Relaxed point defects in VMo5 (Cmmm)

Each is one defect in a periodic cell, named by the atoms that it adds and removes. Nearby atoms may have rearranged, and its site needn't be the most stable one. Unless it was free, the lattice is the bulk crystal's, which may come from another functional.

One V vacancy (Mo50V9), relaxed in LDA:
59
Lattice="-8.7204 0 -4.3564 2.1801 -4.6248 -8.7129 -4.3602 -9.2495 0" pbc="T T T"
Mo -10.903 -12.352 -10.893
Mo -6.542 -12.347 -10.89
Mo -8.725 -10.782 -10.892
Mo -6.541 -9.253 -10.892
Mo -8.718 -7.718 -10.895
Mo -4.362 -7.72 -10.892
Mo -6.54 -6.148 -10.897
Mo -4.378 -4.626 -10.904
Mo -4.358 -12.338 -8.715
Mo -10.901 -10.796 -8.722
Mo -6.534 -10.79 -8.712
Mo -2.182 -10.804 -8.712
V -8.724 -9.249 -8.709
V -4.362 -9.247 -8.717
Mo -6.542 -7.706 -8.722
Mo -2.175 -7.711 -8.713
Mo -8.722 -6.161 -8.711
Mo -4.356 -6.162 -8.714
Mo 0.002 -6.156 -8.712
V -6.544 -4.623 -8.716
V -2.184 -4.626 -8.719
Mo -4.356 -3.087 -8.71
Mo 0.014 -4.622 -6.551
Mo -8.722 -10.776 -6.54
Mo -4.359 -10.78 -6.538
Mo -10.914 -9.252 -6.518
Mo -6.537 -9.25 -6.534
Mo -2.176 -9.248 -6.535
Mo -8.719 -7.723 -6.537
Mo -4.364 -7.725 -6.537
Mo -2.182 -6.151 -6.533
Mo -6.536 -6.149 -6.532
Mo -8.724 -4.627 -6.534
Mo -4.363 -4.625 -6.535
Mo -6.541 -3.094 -6.532
Mo -2.179 -3.098 -6.529
Mo -6.545 -10.787 -4.359
V -4.357 -9.251 -4.353
V -8.717 -9.248 -4.351
Mo -10.902 -7.718 -4.357
Mo -6.545 -7.712 -4.356
Mo -2.179 -7.713 -4.358
Mo -8.726 -6.163 -4.357
V -6.539 -4.628 -4.352
V -2.176 -4.626 -4.36
Mo -8.719 -3.071 -4.357
Mo -4.366 -3.084 -4.357
Mo -6.542 -1.536 -4.354
Mo -4.358 -6.169 -4.348
Mo 0 -3.078 -4.347
Mo -6.523 -9.249 -2.165
Mo -4.36 -7.726 -2.172
Mo -6.538 -6.155 -2.177
Mo -2.182 -6.156 -2.174
Mo -4.36 -4.621 -2.178
Mo -2.176 -3.092 -2.178
Mo -4.359 -1.527 -2.179
Mo 0.002 -1.522 -2.177
V -2.18 -4.625 0

One Mo vacancy (Mo49V10), relaxed in LDA:
59
Lattice="-8.7204 0 -4.3564 2.1801 -4.6248 -8.7129 -4.3602 -9.2495 0" pbc="T T T"
V -6.52 -4.624 -13.054
Mo -10.873 -12.371 -10.894
Mo -6.568 -12.372 -10.891
Mo -8.723 -10.809 -10.89
Mo -6.54 -9.25 -10.891
Mo -8.712 -7.727 -10.892
Mo -4.358 -7.69 -10.892
Mo -6.513 -6.128 -10.891
Mo -4.361 -12.335 -8.712
Mo -10.898 -10.799 -8.716
Mo -6.545 -10.798 -8.716
Mo -2.176 -10.796 -8.709
V -8.716 -9.252 -8.715
V -0.002 -9.251 -8.711
V -4.358 -9.248 -8.715
Mo -6.535 -7.701 -8.719
Mo -2.184 -7.703 -8.716
Mo -8.72 -6.164 -8.714
Mo 0 -6.164 -8.713
Mo -4.36 -6.146 -8.737
V -6.526 -4.623 -8.729
V -2.2 -4.625 -8.728
Mo -4.363 -3.105 -8.731
Mo -8.72 -10.785 -6.546
Mo -4.35 -10.781 -6.533
Mo -10.898 -9.251 -6.527
Mo -6.542 -9.25 -6.537
Mo -2.179 -9.25 -6.538
Mo -8.72 -7.726 -6.535
Mo -4.362 -7.717 -6.544
Mo -6.541 -6.148 -6.535
Mo -2.177 -6.15 -6.536
Mo -8.718 -4.625 -6.533
Mo -4.362 -4.624 -6.543
Mo 0.008 -4.626 -6.539
Mo -6.541 -3.09 -6.523
Mo -2.176 -3.1 -6.534
Mo -6.543 -10.785 -4.359
V -4.355 -9.249 -4.356
Mo -6.541 -7.711 -4.355
Mo -2.184 -7.717 -4.357
Mo -8.726 -6.174 -4.35
Mo -4.357 -6.158 -4.356
V -6.545 -4.623 -4.354
V -2.185 -4.625 -4.357
Mo -8.716 -3.076 -4.353
Mo -4.363 -3.075 -4.354
Mo 0.003 -3.089 -4.354
V -8.735 -9.251 -4.34
Mo -10.901 -7.728 -4.333
Mo -6.537 -1.52 -4.339
Mo -6.548 -9.248 -2.174
Mo -4.364 -7.725 -2.177
Mo -2.178 -6.157 -2.169
Mo -6.549 -6.148 -2.178
Mo -4.361 -4.625 -2.174
Mo -2.19 -3.093 -2.18
Mo -4.388 -1.503 -2.176
Mo -0.004 -1.525 -2.179
